Relaxed surfaces of B5Mn2Ir (P-3m1)

Miller indices refer to the conventional cell with roughly a = 2.8 Å, c = 19.8 Å. A slab's termination, or an adsorbate's site, needn't be the most stable one. Unless it was free, the lattice is the bulk crystal's, which may come from another functional.

A (0001) slab (20 B, 4 Ir and 8 Mn atoms), relaxed in r2SCAN:
32
Lattice="2.7974 0 0 0 4.8667 0 0 0 31.6395" pbc="T T F"
Ir 1.399 0.829 7.232
Ir 0 3.262 7.232
B 0 1.642 8.625
B 1.399 4.075 8.625
B 1.399 0.828 9.402
B 0 3.261 9.402
Mn 0 1.642 10.642
Mn 1.399 4.076 10.642
B 1.399 0.83 12.023
B 0 3.263 12.023
B 0 1.644 12.728
B 1.399 4.078 12.728
Mn 1.399 0.832 14.096
Mn 0 3.266 14.096
B 0 1.642 15.465
B 1.399 4.075 15.465
B 1.399 0.828 16.174
B 0 3.262 16.174
Mn 0 1.638 17.543
Mn 1.399 4.071 17.543
B 1.399 0.826 18.912
B 0 3.259 18.912
B 0 1.64 19.617
B 1.399 4.074 19.617
Mn 1.399 0.828 20.997
Mn 0 3.261 20.997
B 0 1.642 22.238
B 1.399 4.075 22.238
B 1.399 0.828 23.015
B 0 3.261 23.015
Ir 0 1.641 24.408
Ir 1.399 4.075 24.408
